Relaxed surfaces of KAgLiSbS4 (I-4)

Miller indices refer to the conventional cell with roughly a = 6.8 Å, c = 8.2 Å. A slab's termination, or an adsorbate's site, needn't be the most stable one. Unless it was free, the lattice is the bulk crystal's, which may come from another functional.

A (100) slab (4 Ag, 4 K, 4 Li, 16 S and 4 Sb atoms), relaxed in r2SCAN+rVV10:
32
Lattice="6.768 0 0 0 8.3798 0 0 0 28.5145" pbc="T T F"
S 5.302 2.854 7.758
S 1.321 5.596 7.798
K 6.735 0.022 8.983
Sb 6.708 4.218 9.029
Li 3.069 5.72 9.444
Ag 3.554 2.624 9.473
S 5.306 5.518 10.437
S 1.332 2.88 10.453
S 1.986 7.112 11.16
S 4.89 1.255 11.284
Li 0.089 2.078 12.542
Ag 6.71 6.31 12.499
Sb 3.399 8.362 12.567
K 3.391 4.166 12.673
S 2.049 1.369 13.89
S 4.644 6.958 13.969
S 5.508 2.768 14.545
S 1.335 5.559 14.624
K 6.761 8.356 15.841
Sb 6.753 4.172 15.948
Ag 3.442 2.12 16.015
Li 3.295 6.268 15.973
S 5.262 5.445 17.231
S 1.398 2.922 17.355
S 4.846 1.328 18.078
S 2.052 7.069 18.062
Ag 6.598 6.814 19.042
Li 0.315 1.531 19.07
Sb 3.444 0.029 19.485
K 3.417 4.212 19.532
S 2.063 1.407 20.716
S 4.85 7.044 20.757

A (101) slab (6 Ag, 6 K, 6 Li, 24 S and 6 Sb atoms), relaxed in r2SCAN+rVV10 with the first 22 atoms held:
48
Lattice="6.768 0 0 0 10.7716 0 0 0 31.3556" pbc="T T F"
S 5.367 3.473 12.28
S 1.983 8.859 12.28
K 3.384 1.133 13.045
K 0 6.519 13.045
S 2.065 4.231 13.746
S 5.449 9.617 13.746
Ag 0 2.763 14.361
Ag 3.384 8.149 14.361
S 1.401 0.878 15.494
S 4.785 6.264 15.494
Sb 3.384 4.393 15.678
Sb 0 9.779 15.678
S 4.703 2.47 15.926
S 1.319 7.856 15.926
Li 3.384 0.637 16.994
Li 0 6.023 16.994
S 1.983 4.607 17.545
S 5.367 9.992 17.545
K 0 2.267 18.31
K 3.384 7.652 18.31
S 5.449 5.364 19.011
S 2.065 10.75 19.011
K 6.75 0.319 7.912
S 5.315 3.187 8.493
S 1.867 8.635 8.5
Ag 0.137 7.251 9.604
Ag 3.504 2.003 9.662
S 1.48 5.091 10.127
S 4.784 10.498 10.229
Sb 3.314 8.672 10.346
Sb 6.723 3.35 10.359
S 4.679 6.759 10.517
S 1.302 1.396 10.563
Li 3.397 4.89 11.667
Li 0.006 10.243 11.71
Ag 3.395 3.914 19.643
Ag 0.065 9.229 19.621
S 4.806 1.949 20.775
S 1.4 7.319 20.822
Sb 3.391 0.062 20.966
Sb 6.712 5.489 20.996
S 1.328 3.579 21.176
S 4.826 9.008 21.204
Li 0.269 1.388 21.58
Li 3.588 7.091 21.896
S 2.002 0.282 22.812
S 5.266 5.605 22.816
K 3.473 3.086 23.371

A (001) slab (3 Ag, 3 K, 3 Li, 12 S and 3 Sb atoms), relaxed in r2SCAN+rVV10 with the first 10 atoms held:
24
Lattice="6.768 0 0 0 6.768 0 0 0 28.1297" pbc="T T F"
Li 3.384 0 11.97
Ag 0 3.384 11.97
S 1.401 1.319 12.725
S 5.367 5.449 12.725
Sb 0 0 14.065
K 3.384 3.384 14.065
S 5.449 1.401 15.405
S 1.319 5.367 15.405
Ag 3.384 0 16.16
Li 0 3.384 16.16
S 1.908 2.109 8.49
S 4.86 4.659 8.49
Li 0 3.384 9.009
Sb 3.384 3.384 9.739
K 0 0 9.954
S 4.72 2.014 11.146
S 2.048 4.754 11.146
S 2.015 2.055 16.948
S 4.753 4.713 16.948
K 0 0 18.175
Sb 3.384 3.384 18.329
Ag 0 3.384 19.542
S 4.798 2.063 19.659
S 1.97 4.705 19.659

A (301) slab (5 Ag, 5 K, 5 Li, 20 S and 5 Sb atoms), relaxed in r2SCAN+rVV10 with the first 17 atoms held:
40
Lattice="6.768 0 0 3.384 13.0173 0 0 0 27.5965" pbc="T T F"
Sb 6.768 10.378 11.66
S 2.065 4.523 12.137
Li 3.384 12.401 12.204
K 3.384 1.407 12.749
S 8.087 8.72 12.665
S 4.785 7.089 12.913
Ag 6.768 3.43 13.294
S 5.367 11.329 13.281
Sb 3.384 5.453 13.838
S 8.833 12.615 14.315
Li 6.768 7.475 14.383
S 4.703 3.795 14.843
K 3.384 9.498 14.927
S 1.401 2.163 15.092
S 1.983 6.403 15.46
Ag 6.768 11.521 15.472
Sb 6.768 0.527 16.017
S 5.381 1.405 7.719
S 1.37 4.083 8.444
K 3.565 11.624 8.404
Ag 3.597 0.793 9.308
Sb 6.757 2.449 9.311
S 5.372 9.464 9.963
Li 3.119 3.813 10.107
S 1.373 0.776 10.337
K 6.758 6.331 10.578
S 8.234 11.934 10.685
S 5.351 3.303 11
Ag 3.525 8.853 11.534
Li 3.57 2.077 16.194
S 5.441 7.543 16.457
S 4.783 11.947 16.984
K 6.761 4.581 17.245
S 8.117 10.187 17.263
S 5.389 1.488 17.605
Ag 3.406 7.545 18.025
Sb 6.718 8.522 18.21
Li 3.465 10.608 18.497
S 8.093 6.906 19.172
S 5.009 9.161 19.648
